Relaxed structures: I41/amd Sn(100) on R-3c LaCuO3(01-12)

8 cells of Sn(100) on 5 of LaCuO3(01-12), with [010] along [21-3-2]; the film is strained by +3.8% and −4.3% in the plane and +0.5% along its normal. The learned potential PET-MAD placed the film on the substrate, for up to three pairs of terminations. DFT then relaxed up to 6 Å on each side of the interface, with the rest of the substrate held and the rest of the film rigid, and the same atoms of each slab alone.

The interface (Cu30La30O90Sn64), relaxed in r2SCAN+rVV10:
214
Lattice="-10.8017 5.4696 0 -5.4009 -10.9391 0 0 0 34.56" pbc="T T F"
O -5.427 -10.646 6.595
O -8.147 -8.486 6.606
O -10.828 -5.176 6.595
O -5.427 -5.176 6.595
O -13.548 -3.016 6.606
O -8.147 -3.016 6.606
O -2.747 -3.016 6.606
O -10.828 0.293 6.595
O -5.427 0.293 6.595
O -8.147 2.453 6.606
La -5.601 -8.321 7.028
La -13.711 -5.348 7.027
La -8.31 -5.348 7.027
La -2.909 -5.348 7.027
La -11.002 -2.851 7.028
La -5.601 -2.851 7.028
La -8.31 0.122 7.027
La -2.909 0.121 7.027
La -11.002 2.618 7.028
La -5.601 2.618 7.028
O -9.676 -6.947 8.502
O -4.275 -6.947 8.502
O -12.375 -6.721 8.492
O -6.974 -6.721 8.492
O -9.676 -1.478 8.502
O -4.275 -1.478 8.502
O -12.375 -1.252 8.492
O -6.974 -1.252 8.492
O -1.573 -1.252 8.492
O -9.676 3.992 8.502
Cu -8.218 -8.183 8.698
Cu -10.919 -5.49 8.699
Cu -5.518 -5.49 8.699
Cu -13.618 -2.713 8.698
Cu -8.218 -2.713 8.698
Cu -2.817 -2.713 8.698
Cu -10.919 -0.02 8.699
Cu -5.519 -0.02 8.699
Cu -0.118 -0.02 8.699
Cu -8.218 2.756 8.698
O -6.76 -9.472 8.846
O -12.161 -4.002 8.846
O -6.76 -4.002 8.846
O -12.161 1.467 8.846
O -6.76 1.467 8.846
O -14.862 -4.202 8.854
O -9.461 -4.202 8.854
O -4.061 -4.202 8.854
O -9.461 1.268 8.854
O -4.061 1.268 8.854
O -8.184 -7.947 10.642
O -10.895 -5.726 10.646
O -5.494 -5.726 10.646
O -13.585 -2.477 10.642
O -8.184 -2.477 10.642
O -2.783 -2.477 10.642
O -10.895 -0.256 10.646
O -5.494 -0.256 10.646
O -8.184 2.992 10.642
O -10.895 5.214 10.646
La -5.52 -8.201 10.748
La -13.619 -5.475 10.747
La -8.218 -5.475 10.747
La -2.817 -5.475 10.747
La -10.921 -2.732 10.748
La -5.52 -2.732 10.748
La -8.218 -0.005 10.747
La -2.817 -0.005 10.747
La -10.921 2.738 10.748
La -5.52 2.738 10.748
O -6.944 -9.735 12.442
O -12.358 -4.244 12.429
O -9.668 -3.959 12.416
O -15.048 -3.933 12.406
O -9.667 1.511 12.447
O -7 -4.287 12.51
O -4.33 -3.952 12.461
O -12.405 1.193 12.509
O -6.945 1.225 12.493
O -4.244 1.508 12.455
Cu -8.139 -8.199 12.616
Cu -10.868 -5.466 12.607
Cu -2.794 -2.751 12.632
Cu -13.562 -2.72 12.61
Cu -8.191 -2.736 12.618
Cu -10.864 -0.007 12.604
Cu -5.458 -0.03 12.608
Cu -0.046 -0.017 12.607
Cu -8.175 2.756 12.596
Cu -5.48 -5.464 12.677
O -9.368 -1.219 12.737
O -3.968 -1.239 12.716
O -9.35 4.275 12.738
O -12.054 -6.98 12.791
O -6.631 -6.987 12.819
O -9.358 -6.691 12.803
O -12.064 -1.523 12.796
O -6.698 -1.533 12.812
O -3.964 -6.638 12.886
O -1.264 -1.558 12.88
La -5.333 -8.263 14.427
La -8.191 -5.42 14.441
La -2.717 0.023 14.406
La -8.147 0.081 14.422
La -5.43 2.626 14.428
La -13.486 -5.462 14.467
La -10.853 -2.728 14.492
La -5.447 -2.724 14.507
La -13.429 0.049 14.511
O -5.285 -10.665 14.567
O -8.066 -8.518 14.601
O -10.85 -5.104 14.59
O -13.515 -3.035 14.595
O -8.368 -3.035 14.641
O -3.015 -3.037 14.63
O -10.774 0.171 14.58
O -5.33 0.155 14.594
O -8.202 2.551 14.555
La -10.762 2.733 14.602
O -5.657 -5.145 14.864
O -9.667 -7.121 16.302
Cu -7.92 -8.007 16.417
O -7.097 -1.116 16.387
O -1.689 -0.936 16.367
O -4.507 -7.127 16.533
O -12.008 1.673 16.511
O -12.489 -6.476 16.621
Cu -16.155 -5.472 16.576
Cu -10.738 -5.496 16.576
Cu -8.051 -2.853 16.575
Cu -2.787 -2.787 16.572
Cu -13.565 -2.682 16.605
O -12.479 -1.069 16.552
Cu -5.432 -0.105 16.621
Cu -10.847 0.029 16.617
Cu -8.073 2.737 16.647
Cu -5.308 -5.324 16.734
O -9.122 1.02 16.739
O -6.423 1.759 16.721
O -9.73 3.769 16.694
O -4.49 -2.038 16.844
O -6.534 -9.313 17.015
O -14.59 -4.335 16.959
O -3.864 1.017 16.97
O -11.861 -3.839 17.068
O -9.714 -1.615 17.146
O -9.187 -4.395 17.238
O -6.612 -3.93 17.387
O -7.075 -6.794 17.669
Sn -10.386 -8.288 17.922
Sn -8.191 -0.295 17.973
Sn -13.177 -5.237 18.141
Sn -2.363 0.062 18.05
Sn -5.405 -8.042 18.181
O -4.524 -4.832 18.517
Sn -10.452 -3.084 18.451
Sn -5.243 -2.862 18.569
Sn -12.243 1.819 18.618
Sn -7.832 -5.193 18.68
Sn -12.744 -1.04 18.696
Sn -9.912 3.501 18.774
Sn -5.596 0.092 19.706
Sn -10.916 -5.655 20.157
Sn -4.489 -6.01 20.264
Sn -7.507 2.409 20.391
Sn -15.91 -4.982 20.642
Sn -8.213 -8.911 20.725
Sn -7.928 -2.543 20.78
Sn -3.094 -2.674 21.062
Sn -10.711 -0.963 21.138
Sn -6.764 -6.818 22.271
Sn -13.425 -6.208 22.327
Sn -5.612 -3.838 22.315
Sn -9.576 1.455 22.303
Sn -11.412 3.769 22.349
Sn -10.481 -7.741 22.385
Sn -11.804 -3.491 22.361
Sn -14.757 -2.842 22.423
Sn -6.872 -0.203 22.371
Sn -3.821 -0.162 22.401
Sn -13.174 0.172 22.421
Sn -9.017 -4.783 22.481
Sn -7.084 -7.517 25.224
Sn -9.922 -6.428 25.229
Sn -12.485 -4.782 25.224
Sn -5.734 -4.782 25.224
Sn -15.323 -3.694 25.229
Sn -8.572 -3.694 25.229
Sn -11.135 -2.048 25.224
Sn -4.383 -2.048 25.224
Sn -13.973 -0.959 25.229
Sn -7.222 -0.959 25.229
Sn -9.784 0.687 25.224
Sn -3.033 0.687 25.224
Sn -12.623 1.776 25.229
Sn -5.872 1.776 25.229
Sn -8.434 3.422 25.224
Sn -11.272 4.511 25.229
Sn -5.109 -10.342 28.018
Sn -7.853 -9.065 28.011
Sn -10.51 -7.607 28.018
Sn -3.759 -7.607 28.018
Sn -13.254 -6.33 28.011
Sn -6.503 -6.33 28.011
Sn -9.16 -4.872 28.018
Sn -2.409 -4.872 28.018
Sn -11.903 -3.595 28.011
Sn -5.152 -3.595 28.011
Sn -7.81 -2.138 28.018
Sn -1.059 -2.138 28.018
Sn -10.553 -0.86 28.011
Sn -3.802 -0.861 28.011
Sn -6.459 0.597 28.018
Sn -9.203 1.874 28.011

The strained slab of I41/amd Sn(100) alone (Sn64), relaxed in r2SCAN+rVV10:
64
Lattice="-10.8017 5.4696 0 -5.4009 -10.9391 0 0 0 21.6" pbc="T T F"
Sn -7.199 -7.778 6.573
Sn -9.904 -6.422 6.577
Sn -12.601 -5.045 6.572
Sn -5.849 -5.043 6.574
Sn -15.305 -3.686 6.577
Sn -8.554 -3.687 6.576
Sn -11.25 -2.31 6.573
Sn -4.499 -2.308 6.574
Sn -13.955 -0.952 6.575
Sn -7.204 -0.953 6.576
Sn -9.9 0.425 6.575
Sn -3.148 0.426 6.573
Sn -12.605 1.782 6.577
Sn -5.853 1.782 6.576
Sn -8.549 3.16 6.574
Sn -11.254 4.517 6.577
Sn -7.902 -9.203 9.324
Sn -10.552 -7.734 9.327
Sn -13.302 -6.467 9.324
Sn -6.551 -6.469 9.325
Sn -15.953 -5 9.327
Sn -9.202 -4.999 9.327
Sn -11.951 -3.732 9.323
Sn -5.201 -3.733 9.324
Sn -14.603 -2.265 9.327
Sn -7.851 -2.264 9.327
Sn -10.601 -0.997 9.325
Sn -3.85 -0.999 9.324
Sn -13.253 0.469 9.327
Sn -6.501 0.47 9.327
Sn -9.251 1.738 9.325
Sn -11.902 3.204 9.328
Sn -7.135 -7.661 12.294
Sn -9.973 -6.572 12.3
Sn -12.536 -4.926 12.294
Sn -5.785 -4.926 12.294
Sn -15.374 -3.837 12.3
Sn -8.623 -3.837 12.3
Sn -11.186 -2.191 12.294
Sn -4.435 -2.191 12.294
Sn -14.024 -1.103 12.3
Sn -7.273 -1.103 12.3
Sn -9.836 0.543 12.294
Sn -3.084 0.543 12.294
Sn -12.674 1.632 12.3
Sn -5.923 1.632 12.3
Sn -8.485 3.278 12.294
Sn -11.324 4.367 12.3
Sn -7.904 -9.209 15.081
Sn -10.561 -7.751 15.088
Sn -13.305 -6.474 15.081
Sn -6.554 -6.474 15.081
Sn -15.962 -5.016 15.088
Sn -9.211 -5.016 15.088
Sn -11.955 -3.739 15.081
Sn -5.204 -3.739 15.081
Sn -14.612 -2.281 15.088
Sn -7.861 -2.281 15.088
Sn -10.604 -1.004 15.081
Sn -3.853 -1.004 15.081
Sn -13.262 0.453 15.088
Sn -6.511 0.453 15.088
Sn -9.254 1.73 15.081
Sn -11.911 3.188 15.088
